Relaxed crystal structures

Ni40Si16O (C2/m), no spin, relaxed in r2SCAN:
{"group": "C2/m", "cell": {"a": 11.337, "b": 9.747, "c": 11.12, "beta": 90.11}, "sites": [["O", "2a", 0, 0, 0], ["Ni", "4i", 0.9436, 0, 0.1678], ["Ni", "4i", 0.4577, 0, 0.159], ["Ni", "4i", 0.2059, 0, 0.6556], ["Ni", "4i", 0.7062, 0, 0.6545], ["Si", "4i", 0.9915, 0, 0.3696], ["Si", "4i", 0.4915, 0, 0.3689], ["Si", "4i", 0.2515, 0, 0.8635], ["Si", "4i", 0.7366, 0, 0.8595], ["Ni", "8j", 0.1243, 0.1247, 0.2493], ["Ni", "8j", 0.6243, 0.1258, 0.2534], ["Ni", "8j", 0.1423, 0.1266, 0.0227], ["Ni", "8j", 0.6216, 0.1261, 0.0189], ["Ni", "8j", 0.1258, 0.125, 0.478], ["Ni", "8j", 0.6256, 0.1251, 0.4795], ["Ni", "8j", 0.2023, 0.2487, 0.8381], ["Ni", "8j", 0.0441, 0.2486, 0.6545], ["Si", "8j", 0.0059, 0.2534, 0.8636], ["Si", "8j", 0.2414, 0.2501, 0.632]]}

Ni40Si16C (C2/m), no spin, relaxed in r2SCAN:
{"group": "C2/m", "cell": {"a": 11.275, "b": 9.82, "c": 11.089, "beta": 90.05}, "sites": [["C", "2a", 0, 0, 0], ["Ni", "4i", 0.1034, 0, 0.8738], ["Ni", "4i", 0.5806, 0, 0.9072], ["Ni", "4i", 0.3312, 0, 0.4097], ["Ni", "4i", 0.8353, 0, 0.3977], ["Si", "4i", 0.1137, 0, 0.1217], ["Si", "4i", 0.6184, 0, 0.1126], ["Si", "4i", 0.3665, 0, 0.6165], ["Si", "4i", 0.8646, 0, 0.6097], ["Ni", "4h", 0, 0.125, 0.5], ["Ni", "4h", 0, 0.3744, 0.5], ["Ni", "8j", 0.2455, 0.1255, 0.0039], ["Ni", "8j", 0.0126, 0.1292, 0.2726], ["Ni", "8j", 0.4961, 0.123, 0.2728], ["Ni", "8j", 0.2494, 0.1249, 0.2319], ["Ni", "8j", 0.7378, 0.1277, 0.2313], ["Ni", "8j", 0.0789, 0.264, 0.0918], ["Ni", "8j", 0.1697, 0.2494, 0.4105], ["Si", "8j", 0.1187, 0.2514, 0.8801], ["Si", "8j", 0.1329, 0.2479, 0.6192]]}

Ni5Si2 (Cccm), relaxed in PBEsol:
{"group": "Cccm", "cell": {"a": 5.642, "b": 10.998, "c": 4.864}, "sites": [["Ni", "4a", 0, 0, 0.25], ["Ni", "8h", 0, 0.229, 0.25], ["Ni", "8l", 0.1628, 0.4059, 0], ["Si", "8l", 0.2325, 0.6166, 0]]}
